Relaxed structures: P63/mmc BN(0001) on Fm-3m Mg2Si(111)

13 cells of BN(0001) on 4 of Mg2Si(111), with [52-70] along [10-1]; the film is strained by −0.9% and −0.9% in the plane and −0.4% along its normal. The learned potential PET-MAD placed the film on the substrate, for up to three pairs of terminations. DFT then relaxed up to 6 Å on each side of the interface, with the rest of the substrate held and the rest of the film rigid, and the same atoms of each slab alone.

The interface (78 B, 56 Mg, 78 N and 28 Si atoms), relaxed in r2SCAN+rVV10:
240
Lattice="8.9404 0 0 -4.4702 7.7426 0 0 0 56" pbc="T T F"
Mg 0 2.584 6.614
Mg 4.47 2.584 6.614
Mg -2.235 6.455 6.614
Mg 2.235 6.455 6.614
Si 0 0.001 7.293
Si 4.47 0.001 7.293
Si -2.235 3.872 7.293
Si 2.235 3.872 7.293
Mg 2.236 1.291 8.284
Mg 6.707 1.291 8.284
Mg 0.001 5.162 8.284
Mg 4.472 5.162 8.284
Mg 0.001 0.001 10.063
Mg 4.471 0.001 10.063
Mg -2.234 3.872 10.063
Mg 2.236 3.872 10.063
Si 2.236 1.291 10.996
Si 6.706 1.291 10.996
Si 0 5.162 10.996
Si 4.471 5.162 10.996
Mg 0 2.581 11.892
Mg 4.47 2.581 11.892
Mg -2.235 6.452 11.892
Mg 2.235 6.452 11.892
Mg 2.235 1.29 13.716
Mg 6.705 1.29 13.716
Mg 0 5.162 13.716
Mg 4.47 5.162 13.716
Si 0 2.581 14.629
Si 4.47 2.581 14.629
Si -2.235 6.452 14.629
Si 2.235 6.452 14.629
Mg 0 0 15.541
Mg 4.47 0 15.541
Mg -2.235 3.871 15.541
Mg 2.235 3.871 15.541
Mg 0 2.581 17.366
Mg 4.47 2.581 17.366
Mg -2.235 6.452 17.366
Mg 2.235 6.452 17.366
Si 0 0 18.279
Si 4.47 0 18.279
Si -2.235 3.871 18.279
Si 2.235 3.871 18.279
Mg 2.235 1.29 19.191
Mg 6.705 1.29 19.191
Mg 0 5.162 19.191
Mg 4.47 5.162 19.191
Mg 0 0 21.016
Mg 4.47 0 21.016
Mg -2.235 3.871 21.016
Mg 2.235 3.871 21.016
Si 2.235 1.29 21.929
Si 6.705 1.29 21.929
Si 0 5.162 21.929
Si 4.47 5.162 21.929
Mg 0 2.581 22.841
Mg 4.47 2.581 22.841
Mg -2.235 6.452 22.841
Mg 2.235 6.452 22.841
Mg 2.235 1.29 24.666
Mg 6.705 1.29 24.666
Mg 0 5.162 24.666
Mg 4.47 5.162 24.666
Si -0.001 2.583 25.581
Si 4.47 2.581 25.581
Si -2.236 6.452 25.582
Si 2.234 6.452 25.578
Mg 4.469 0 26.512
Mg 8.938 0.002 26.512
Mg 2.235 3.873 26.511
Mg 6.703 3.872 26.512
Mg -0.011 2.591 28.306
Mg 4.469 2.588 28.307
Mg -2.237 6.448 28.307
Mg 2.226 6.453 28.303
Si 8.928 0.008 29.291
Si 2.235 3.877 29.294
Si 6.699 3.877 29.308
Si -0.004 7.737 29.296
Mg 2.231 1.292 29.932
Mg 6.691 1.296 29.975
Mg 0 5.152 30.007
Mg 4.468 5.176 29.981
B -0.207 0.775 33.15
N 5.984 1.569 33.096
B 4.605 1.967 33.129
N -0.551 2.166 33.134
B 7.016 2.567 33.142
B 0.481 3.156 33.121
N 4.262 3.356 33.142
B 5.297 4.344 33.15
N 0.135 4.55 33.073
B -1.246 4.944 33.137
N 4.949 5.736 33.099
N -1.584 6.335 33.135
B -2.958 6.732 33.13
B -0.551 7.327 33.147
B 6.325 0.176 33.16
N 1.169 0.378 33.174
N 3.574 0.975 33.168
B 2.199 1.372 33.192
N 1.854 2.761 33.176
B 2.886 3.753 33.151
N -2.271 3.952 33.205
N 2.544 5.143 33.178
B 1.171 5.543 33.151
B 3.572 6.137 33.157
N 0.823 6.929 33.183
N 3.23 7.526 33.181
N 6.329 0.172 36.373
B 1.171 0.369 36.373
N -0.205 0.767 36.374
B 3.578 0.966 36.373
N 2.203 1.362 36.373
B 5.986 1.561 36.373
N 4.61 1.958 36.371
B -0.548 2.156 36.373
N 7.017 2.554 36.371
B 1.859 2.752 36.373
N 0.483 3.149 36.371
B 4.266 3.348 36.373
N 2.89 3.744 36.375
B -2.267 3.944 36.369
N 5.297 4.34 36.371
B 0.14 4.539 36.373
N -1.236 4.937 36.371
B 2.546 5.134 36.373
N 1.171 5.532 36.372
B 4.953 5.73 36.373
N 3.578 6.127 36.373
B -1.58 6.326 36.373
N -2.956 6.722 36.372
B 0.827 6.922 36.373
N -0.548 7.319 36.374
B 3.234 7.516 36.373
B 6.323 0.176 39.6
N 1.165 0.374 39.6
B -0.21 0.771 39.6
N 3.572 0.97 39.6
B 2.197 1.367 39.6
N 5.979 1.566 39.6
B 4.604 1.963 39.6
N -0.554 2.161 39.6
B 7.011 2.558 39.6
N 1.853 2.757 39.6
B 0.477 3.154 39.6
N 4.26 3.352 39.6
B 2.884 3.749 39.6
N -2.273 3.948 39.6
B 5.291 4.345 39.6
N 0.134 4.543 39.6
B -1.242 4.941 39.6
N 2.54 5.139 39.6
B 1.165 5.536 39.6
N 4.948 5.735 39.6
B 3.572 6.132 39.6
N -1.586 6.33 39.6
B -2.961 6.727 39.6
N 0.821 6.926 39.6
B -0.554 7.323 39.6
N 3.228 7.521 39.6
N 6.323 0.176 42.824
B 1.165 0.374 42.824
N -0.21 0.771 42.824
B 3.572 0.97 42.824
N 2.197 1.367 42.824
B 5.979 1.566 42.824
N 4.604 1.963 42.824
B -0.554 2.161 42.824
N 7.011 2.558 42.824
B 1.853 2.757 42.824
N 0.477 3.154 42.824
B 4.26 3.352 42.824
N 2.884 3.749 42.824
B -2.273 3.948 42.824
N 5.291 4.345 42.824
B 0.134 4.543 42.824
N -1.242 4.941 42.824
B 2.54 5.139 42.824
N 1.165 5.536 42.824
B 4.948 5.735 42.824
N 3.572 6.132 42.824
B -1.586 6.33 42.824
N -2.961 6.727 42.824
B 0.821 6.926 42.824
N -0.554 7.323 42.824
B 3.228 7.521 42.824
B 6.329 0.169 46.148
N 1.171 0.368 46.148
B -0.205 0.765 46.148
N 3.578 0.963 46.148
B 2.203 1.361 46.148
N 5.985 1.559 46.148
B 4.61 1.956 46.148
N -0.549 2.154 46.148
B 7.017 2.552 46.148
N 1.858 2.75 46.148
B 0.483 3.147 46.148
N 4.265 3.345 46.148
B 2.89 3.743 46.148
N -2.268 3.941 46.148
B 5.297 4.338 46.148
N 0.139 4.537 46.148
B -1.236 4.934 46.148
N 2.546 5.132 46.148
B 1.171 5.53 46.148
N 4.953 5.728 46.148
B 3.578 6.125 46.148
N -1.58 6.323 46.148
B -2.955 6.721 46.148
N 0.827 6.919 46.148
B -0.548 7.316 46.148
N 3.234 7.514 46.148
N 6.325 0.183 49.471
B 1.167 0.382 49.472
N -0.208 0.779 49.471
B 3.574 0.977 49.472
N 2.199 1.374 49.471
B 5.981 1.573 49.472
N 4.606 1.97 49.471
B -0.552 2.168 49.472
N 7.013 2.565 49.471
B 1.855 2.764 49.472
N 0.48 3.161 49.471
B 4.262 3.36 49.472
N 2.887 3.756 49.471
B -2.271 3.955 49.472
N 5.294 4.352 49.471
B 0.136 4.551 49.472
N -1.24 4.948 49.471
B 2.543 5.146 49.472
N 1.167 5.543 49.471
B 4.95 5.742 49.472
N 3.574 6.139 49.471
B -1.584 6.338 49.472
N -2.959 6.734 49.471
B 0.823 6.933 49.472
N -0.552 7.33 49.471
B 3.23 7.529 49.472

The strained slab of P63/mmc BN(0001) alone (78 B and 78 N atoms), relaxed in r2SCAN+rVV10:
156
Lattice="8.9404 0 0 -4.4702 7.7426 0 0 0 30.24" pbc="T T F"
B 6.321 0.248 6.86
N 1.164 0.447 6.861
B -0.212 0.844 6.861
N 3.571 1.043 6.861
B 2.195 1.44 6.861
N 5.978 1.638 6.861
B 4.602 2.035 6.86
N -0.556 2.234 6.861
B 7.009 2.631 6.86
N 1.851 2.829 6.861
B 0.476 3.227 6.86
N 4.258 3.425 6.861
B 2.883 3.822 6.86
N -2.275 4.02 6.861
B 5.29 4.418 6.861
N 0.132 4.616 6.861
B -1.243 5.013 6.86
N 2.539 5.212 6.861
B 1.164 5.609 6.86
N 4.946 5.807 6.861
B 3.571 6.205 6.86
N -1.587 6.403 6.861
B -2.963 6.8 6.86
N 0.82 6.998 6.861
B -0.556 7.396 6.86
N 3.227 7.594 6.861
N 6.306 0.233 10.175
B 1.149 0.431 10.176
N -0.227 0.828 10.176
B 3.556 1.027 10.176
N 2.18 1.424 10.176
B 5.963 1.622 10.176
N 4.587 2.019 10.175
B -0.57 2.218 10.176
N 6.994 2.615 10.175
B 1.836 2.813 10.175
N 0.461 3.211 10.176
B 4.244 3.409 10.175
N 2.868 3.806 10.176
B -2.29 4.005 10.176
N 5.275 4.402 10.176
B 0.117 4.601 10.176
N -1.259 4.998 10.176
B 2.524 5.196 10.176
N 1.149 5.593 10.176
B 4.931 5.792 10.176
N 3.555 6.189 10.176
B -1.602 6.387 10.176
N -2.978 6.784 10.175
B 0.805 6.983 10.176
N -0.571 7.38 10.176
B 3.212 7.578 10.176
B 6.311 0.242 13.508
N 1.153 0.441 13.508
B -0.222 0.838 13.508
N 3.56 1.036 13.508
B 2.185 1.433 13.508
N 5.967 1.632 13.508
B 4.591 2.029 13.508
N -0.566 2.228 13.508
B 6.998 2.625 13.508
N 1.841 2.823 13.508
B 0.465 3.22 13.508
N 4.248 3.419 13.508
B 2.872 3.816 13.508
N -2.286 4.014 13.508
B 5.279 4.411 13.508
N 0.121 4.61 13.508
B -1.254 5.007 13.508
N 2.528 5.205 13.508
B 1.153 5.603 13.508
N 4.935 5.801 13.508
B 3.56 6.198 13.508
N -1.598 6.397 13.508
B -2.973 6.794 13.508
N 0.809 6.992 13.508
B -0.566 7.389 13.508
N 3.216 7.588 13.508
N 6.311 0.242 16.732
B 1.153 0.441 16.732
N -0.222 0.838 16.732
B 3.56 1.036 16.732
N 2.185 1.433 16.732
B 5.967 1.632 16.732
N 4.591 2.029 16.732
B -0.566 2.228 16.732
N 6.998 2.625 16.732
B 1.841 2.823 16.732
N 0.465 3.22 16.732
B 4.248 3.419 16.732
N 2.872 3.816 16.732
B -2.286 4.014 16.732
N 5.279 4.411 16.732
B 0.121 4.61 16.732
N -1.254 5.007 16.732
B 2.528 5.205 16.732
N 1.153 5.603 16.732
B 4.935 5.801 16.732
N 3.56 6.198 16.732
B -1.598 6.397 16.732
N -2.973 6.794 16.732
B 0.809 6.992 16.732
N -0.566 7.389 16.732
B 3.216 7.588 16.732
B 6.317 0.236 20.056
N 1.158 0.434 20.056
B -0.217 0.831 20.056
N 3.565 1.03 20.056
B 2.19 1.427 20.056
N 5.972 1.625 20.056
B 4.597 2.022 20.056
N -0.561 2.221 20.056
B 7.004 2.618 20.056
N 1.846 2.816 20.056
B 0.471 3.214 20.056
N 4.253 3.412 20.056
B 2.878 3.809 20.056
N -2.28 4.007 20.056
B 5.285 4.405 20.056
N 0.127 4.603 20.056
B -1.248 5 20.056
N 2.534 5.199 20.056
B 1.159 5.596 20.056
N 4.941 5.794 20.056
B 3.566 6.192 20.056
N -1.593 6.39 20.056
B -2.968 6.787 20.056
N 0.815 6.985 20.056
B -0.561 7.383 20.056
N 3.222 7.581 20.056
N 6.313 0.249 23.379
B 1.155 0.448 23.38
N -0.22 0.845 23.379
B 3.562 1.044 23.38
N 2.187 1.441 23.379
B 5.969 1.639 23.38
N 4.594 2.036 23.379
B -0.564 2.235 23.38
N 7.001 2.632 23.379
B 1.843 2.83 23.38
N 0.467 3.227 23.379
B 4.25 3.426 23.38
N 2.874 3.823 23.379
B -2.284 4.022 23.38
N 5.282 4.418 23.379
B 0.123 4.617 23.38
N -1.252 5.014 23.379
B 2.53 5.213 23.38
N 1.155 5.61 23.379
B 4.938 5.808 23.38
N 3.562 6.205 23.379
B -1.596 6.404 23.38
N -2.971 6.801 23.379
B 0.811 7 23.38
N -0.564 7.396 23.379
B 3.218 7.595 23.38
